Relaxed structures from a DFT study of cyclo[CH(SiCl)CHCHCHCH] adsorbed on Si-terminated PtSi(011) (axes b < a < c)

They can include metastable forms and reference structures, such as a clean host or a free molecule. Learned potentials proposed many of the starting structures, and made any amorphous part.

A slab (C5ClH5Pt48Si49), relaxed in rev-vdW-DF2 with the first 48 atoms held:
108
Lattice="13.2958 0 0 -5.9615 11.8844 0 0 0 25" pbc="T T F"
Si 6.135 1.099 6
Si 12.101 1.52 6
Si 1.321 4.07 6
Si 7.286 4.491 6
Si -3.494 7.041 6
Si 2.472 7.462 6
Si 4.988 10.012 6
Si -2.342 10.433 6
Pt 3.877 0.831 6.859
Pt 8.06 2.352 6.859
Pt -0.938 3.802 6.859
Pt 3.245 5.323 6.859
Pt 7.544 6.773 6.859
Pt -1.569 8.294 6.859
Pt 2.729 9.744 6.859
Pt 6.912 11.265 6.859
Pt 10.164 0.376 7.21
Pt 1.167 1.826 7.21
Pt 5.35 3.347 7.21
Pt 9.648 4.797 7.21
Pt 0.535 6.318 7.21
Pt 4.834 7.768 7.21
Pt -4.279 9.289 7.21
Pt 0.019 10.739 7.21
Si 7.906 0.108 8.069
Si 10.422 2.658 8.069
Si 3.091 3.079 8.069
Si 5.607 5.629 8.069
Si -1.723 6.051 8.069
Si 0.793 8.601 8.069
Si 6.758 9.022 8.069
Si -4.021 11.572 8.069
Si 4.608 0.151 9.099
Si 7.124 2.701 9.099
Si -0.206 3.122 9.099
Si 2.31 5.672 9.099
Si 8.275 6.093 9.099
Si -2.505 8.643 9.099
Si 3.461 9.065 9.099
Si 5.977 11.615 9.099
Pt 0.567 0.984 9.958
Pt 4.866 2.433 9.958
Pt 9.049 3.955 9.958
Pt 0.051 5.405 9.958
Pt 4.234 6.926 9.958
Pt 8.533 8.376 9.958
Pt -0.58 9.897 9.958
Pt 3.719 11.347 9.958
Pt 6.958 0.458 10.242
Pt 5.815 9.387 10.246
Pt 11.163 1.97 10.274
Pt 2.139 3.428 10.26
Pt 6.371 4.943 10.293
Pt -2.695 6.409 10.266
Pt 1.559 7.957 10.251
Pt -3.263 10.876 10.254
Si -0.756 7.663 11.049
Si 2.846 1.281 11.116
Si 8.917 1.654 11.12
Si -2 4.27 11.133
Si 4.146 4.578 11.129
Si 6.541 7.243 11.13
Si 7.8 10.561 11.119
Si 1.688 10.223 11.251
Si 3.208 7.13 12.172
Si -0.484 1.217 12.292
Si 5.514 1.686 12.31
Si 8.006 4.256 12.312
Si 0.679 4.482 12.27
Si 9.16 7.581 12.319
Si 4.302 10.572 12.274
Si -1.531 10.127 12.394
Pt 0.872 6.797 12.712
Pt 5.136 8.415 12.917
Pt 1.523 2.373 13.037
Pt -3.92 9.899 13.025
Pt 0.405 11.417 13.024
Pt 10.473 0.968 13.057
Pt 5.685 3.968 13.149
Pt 9.99 5.417 13.112
Pt 3.564 0.42 13.204
Pt 7.827 1.984 13.216
Pt -1.297 3.389 13.236
Pt 2.997 4.83 13.179
Pt -1.802 7.864 13.195
Pt 6.643 10.822 13.179
Pt 7.163 6.431 13.287
Pt 2.382 9.233 13.515
Si -0.984 5.741 14.09
Si 7.427 8.706 14.142
Si 2.59 11.638 14.12
Si 1.27 0.138 14.178
Si 3.803 2.683 14.188
Si 9.737 3.186 14.209
Si 4.826 6.204 14.174
Si 0.288 8.402 14.417
Si 3.35 7.834 15.289
C -0.264 5.969 15.887
H 0.63 3.897 16.138
C 0.448 7.358 16.061
C 0.807 4.974 16.181
C 1.992 5.55 16.448
C 1.929 7.04 16.411
H -1.136 5.864 16.558
H 2.91 5.005 16.677
Cl 4.521 8.906 16.678
H -0.029 7.925 16.875
H 2.207 7.481 17.386

A slab (C5ClH5Pt48Si49), relaxed in rev-vdW-DF2 with the first 48 atoms held:
108
Lattice="13.2958 0 0 -5.9615 11.8844 0 0 0 25" pbc="T T F"
Si 6.135 1.099 6
Si 12.101 1.52 6
Si 1.321 4.07 6
Si 7.286 4.491 6
Si -3.494 7.041 6
Si 2.472 7.462 6
Si 4.988 10.012 6
Si -2.342 10.433 6
Pt 3.877 0.831 6.859
Pt 8.06 2.352 6.859
Pt -0.938 3.802 6.859
Pt 3.245 5.323 6.859
Pt 7.544 6.773 6.859
Pt -1.569 8.294 6.859
Pt 2.729 9.744 6.859
Pt 6.912 11.265 6.859
Pt 10.164 0.376 7.21
Pt 1.167 1.826 7.21
Pt 5.35 3.347 7.21
Pt 9.648 4.797 7.21
Pt 0.535 6.318 7.21
Pt 4.834 7.768 7.21
Pt -4.279 9.289 7.21
Pt 0.019 10.739 7.21
Si 7.906 0.108 8.069
Si 10.422 2.658 8.069
Si 3.091 3.079 8.069
Si 5.607 5.629 8.069
Si -1.723 6.051 8.069
Si 0.793 8.601 8.069
Si 6.758 9.022 8.069
Si -4.021 11.572 8.069
Si 4.608 0.151 9.099
Si 7.124 2.701 9.099
Si -0.206 3.122 9.099
Si 2.31 5.672 9.099
Si 8.275 6.093 9.099
Si -2.505 8.643 9.099
Si 3.461 9.065 9.099
Si 5.977 11.615 9.099
Pt 0.567 0.984 9.958
Pt 4.866 2.433 9.958
Pt 9.049 3.955 9.958
Pt 0.051 5.405 9.958
Pt 4.234 6.926 9.958
Pt 8.533 8.376 9.958
Pt -0.58 9.897 9.958
Pt 3.719 11.347 9.958
Pt -2.688 6.398 10.248
Pt 6.962 0.458 10.271
Pt 11.176 1.973 10.28
Pt 2.126 3.438 10.255
Pt 6.364 4.948 10.275
Pt 1.559 7.911 10.33
Pt 5.794 9.385 10.264
Pt -3.285 10.89 10.256
Si -0.719 7.621 11.002
Si 2.837 1.306 11.125
Si 8.938 1.646 11.127
Si 4.128 4.599 11.092
Si 6.524 7.255 11.113
Si 7.772 10.563 11.123
Si -1.979 4.266 11.158
Si 1.741 10.212 11.236
Si 3.226 7.195 12.196
Si -1.635 10.2 12.224
Si -0.469 1.244 12.303
Si 5.516 1.682 12.282
Si 8.083 4.21 12.308
Si 0.7 4.576 12.277
Si 9.187 7.6 12.273
Si 4.315 10.57 12.332
Pt 0.926 6.88 13.032
Pt 5.139 8.4 13.038
Pt -3.929 9.922 13.022
Pt 0.366 11.38 13.043
Pt 10.512 0.996 13.064
Pt 1.521 2.429 13.061
Pt 5.743 3.973 13.053
Pt 10.06 5.421 13.086
Pt -1.78 7.875 13.076
Pt 3.559 0.462 13.22
Pt 7.828 1.925 13.218
Pt 3.027 4.868 13.174
Pt 7.266 6.399 13.198
Pt 6.644 10.821 13.201
Pt -1.232 3.44 13.291
Pt 2.36 9.315 13.58
Si 4.995 6.127 14.007
Si -0.059 9.272 14.11
Si 1.263 0.168 14.171
Si 3.812 2.736 14.203
Si 9.766 3.182 14.209
Si -0.979 5.792 14.19
Si 7.477 8.696 14.181
Si 2.646 11.681 14.213
Si 1.873 7.506 15.148
C -0.412 8.859 15.979
C -0.764 6.404 16.068
C -1.852 8.507 16.215
C -2.035 7.174 16.299
C 0.325 7.516 16.263
H -2.647 9.253 16.257
H -3.007 6.687 16.403
Cl 3.365 6.722 16.429
H -0.029 9.686 16.598
H -0.615 5.545 16.738
H 0.639 7.499 17.321

A slab (C5ClH5Pt48Si49), relaxed in rev-vdW-DF2 with the first 48 atoms held:
108
Lattice="13.2958 0 0 -5.9615 11.8844 0 0 0 25" pbc="T T F"
Si 6.135 1.099 6
Si 12.101 1.52 6
Si 1.321 4.07 6
Si 7.286 4.491 6
Si -3.494 7.041 6
Si 2.472 7.462 6
Si 4.988 10.012 6
Si -2.342 10.433 6
Pt 3.877 0.831 6.859
Pt 8.06 2.352 6.859
Pt -0.938 3.802 6.859
Pt 3.245 5.323 6.859
Pt 7.544 6.773 6.859
Pt -1.569 8.294 6.859
Pt 2.729 9.744 6.859
Pt 6.912 11.265 6.859
Pt 10.164 0.376 7.21
Pt 1.167 1.826 7.21
Pt 5.35 3.347 7.21
Pt 9.648 4.797 7.21
Pt 0.535 6.318 7.21
Pt 4.834 7.768 7.21
Pt -4.279 9.289 7.21
Pt 0.019 10.739 7.21
Si 7.906 0.108 8.069
Si 10.422 2.658 8.069
Si 3.091 3.079 8.069
Si 5.607 5.629 8.069
Si -1.723 6.051 8.069
Si 0.793 8.601 8.069
Si 6.758 9.022 8.069
Si -4.021 11.572 8.069
Si 4.608 0.151 9.099
Si 7.124 2.701 9.099
Si -0.206 3.122 9.099
Si 2.31 5.672 9.099
Si 8.275 6.093 9.099
Si -2.505 8.643 9.099
Si 3.461 9.065 9.099
Si 5.977 11.615 9.099
Pt 0.567 0.984 9.958
Pt 4.866 2.433 9.958
Pt 9.049 3.955 9.958
Pt 0.051 5.405 9.958
Pt 4.234 6.926 9.958
Pt 8.533 8.376 9.958
Pt -0.58 9.897 9.958
Pt 3.719 11.347 9.958
Pt 2.125 3.481 10.236
Pt 6.96 0.469 10.261
Pt 11.168 1.963 10.256
Pt 6.354 4.928 10.297
Pt -2.683 6.414 10.255
Pt 1.552 7.908 10.267
Pt 5.804 9.373 10.283
Pt -3.281 10.849 10.302
Si 2.866 1.314 10.973
Si 8.933 1.648 11.127
Si -1.986 4.274 11.112
Si -0.676 7.563 11.105
Si 1.715 10.207 11.116
Si 7.764 10.572 11.099
Si 4.133 4.606 11.163
Si 6.513 7.231 11.153
Si -1.498 10.07 12.249
Si -0.491 1.216 12.277
Si 5.552 1.662 12.302
Si 7.985 4.22 12.324
Si 0.709 4.635 12.27
Si 3.268 7.131 12.309
Si 9.178 7.601 12.316
Si 4.406 10.551 12.278
Pt 1.517 2.42 12.86
Pt 3.627 0.384 12.965
Pt 10.513 0.978 13.046
Pt 9.995 5.408 13.04
Pt 0.437 11.333 13.019
Pt 0.948 6.905 13.06
Pt 5.205 8.369 13.133
Pt -3.791 9.904 13.125
Pt 7.833 1.912 13.225
Pt -1.264 3.404 13.186
Pt 5.687 3.889 13.21
Pt -1.754 7.805 13.185
Pt 2.465 9.323 13.196
Pt 6.722 10.83 13.222
Pt 3.036 4.834 13.263
Pt 7.235 6.405 13.286
Si 1.375 0.264 14.008
Si 3.553 2.547 14.193
Si 9.76 3.165 14.162
Si -0.989 5.663 14.169
Si 4.936 6.098 14.194
Si 0.198 9.069 14.17
Si 2.668 11.619 14.17
Si 7.395 8.726 14.298
Si -4.013 9.52 15.477
C 1.859 0.628 15.831
C 3.121 1.597 15.91
C 4.212 0.666 16.345
H 0.995 1.076 16.344
H 5.255 0.982 16.421
C -3.672 11.166 16.494
Cl -3.005 8.048 16.564
H 2.951 2.399 16.653
C -2.184 11.319 16.657
H -1.544 10.509 17.009
H -4.162 11.009 17.474

A slab (C5ClH5Pt48Si49), relaxed in rev-vdW-DF2 with the first 48 atoms held:
108
Lattice="13.2958 0 0 -5.9615 11.8844 0 0 0 25" pbc="T T F"
Si 6.135 1.099 6
Si 12.101 1.52 6
Si 1.321 4.07 6
Si 7.286 4.491 6
Si -3.494 7.041 6
Si 2.472 7.462 6
Si 4.988 10.012 6
Si -2.342 10.433 6
Pt 3.877 0.831 6.859
Pt 8.06 2.352 6.859
Pt -0.938 3.802 6.859
Pt 3.245 5.323 6.859
Pt 7.544 6.773 6.859
Pt -1.569 8.294 6.859
Pt 2.729 9.744 6.859
Pt 6.912 11.265 6.859
Pt 10.164 0.376 7.21
Pt 1.167 1.826 7.21
Pt 5.35 3.347 7.21
Pt 9.648 4.797 7.21
Pt 0.535 6.318 7.21
Pt 4.834 7.768 7.21
Pt -4.279 9.289 7.21
Pt 0.019 10.739 7.21
Si 7.906 0.108 8.069
Si 10.422 2.658 8.069
Si 3.091 3.079 8.069
Si 5.607 5.629 8.069
Si -1.723 6.051 8.069
Si 0.793 8.601 8.069
Si 6.758 9.022 8.069
Si -4.021 11.572 8.069
Si 4.608 0.151 9.099
Si 7.124 2.701 9.099
Si -0.206 3.122 9.099
Si 2.31 5.672 9.099
Si 8.275 6.093 9.099
Si -2.505 8.643 9.099
Si 3.461 9.065 9.099
Si 5.977 11.615 9.099
Pt 0.567 0.984 9.958
Pt 4.866 2.433 9.958
Pt 9.049 3.955 9.958
Pt 0.051 5.405 9.958
Pt 4.234 6.926 9.958
Pt 8.533 8.376 9.958
Pt -0.58 9.897 9.958
Pt 3.719 11.347 9.958
Pt 11.159 1.968 10.242
Pt 6.356 4.95 10.246
Pt 6.987 0.505 10.251
Pt 2.135 3.454 10.293
Pt -2.671 6.405 10.274
Pt 1.549 7.892 10.265
Pt 5.797 9.387 10.254
Pt -3.283 10.877 10.259
Si 1.801 10.188 11.049
Si 2.807 1.301 11.13
Si -1.945 4.255 11.121
Si 4.115 4.637 11.129
Si 6.516 7.25 11.118
Si -0.675 7.555 11.133
Si 7.777 10.547 11.116
Si 8.955 1.636 11.252
Si 5.509 1.607 12.172
Si -0.391 1.228 12.31
Si 8.095 4.129 12.274
Si 0.788 4.607 12.312
Si 3.243 7.13 12.319
Si 9.213 7.541 12.292
Si -1.685 10.044 12.271
Si 4.351 10.6 12.394
Pt 0.297 11.255 12.713
Pt 5.793 3.906 12.916
Pt 10.597 1.025 13.024
Pt 5.218 8.363 13.025
Pt -3.949 9.853 13.036
Pt 1.572 2.404 13.149
Pt 10.039 5.338 13.057
Pt 0.936 6.901 13.111
Pt 3.548 0.389 13.18
Pt -1.161 3.428 13.216
Pt 7.268 6.333 13.179
Pt -1.777 7.787 13.236
Pt 2.449 9.342 13.195
Pt 6.686 10.801 13.203
Pt 3.11 4.829 13.287
Pt 7.758 1.812 13.516
Si 9.815 3.076 14.12
Si 5.025 6.085 14.142
Si 0.185 9.121 14.089
Si 1.268 0.145 14.188
Si 3.956 2.638 14.175
Si -0.944 5.675 14.21
Si 7.462 8.624 14.178
Si 1.994 11.451 14.417
Si 6.075 2.047 15.291
C 0.066 9.866 15.887
H -2.188 9.739 16.138
C 0.99 11.125 16.062
C -1.304 10.378 16.182
C 6.003 0.421 16.414
C -1.318 11.695 16.453
H 0.362 9.039 16.559
H 3.745 0.387 16.685
Cl 6.506 3.574 16.68
H 1.711 10.95 16.875
H 6.275 0.866 17.389
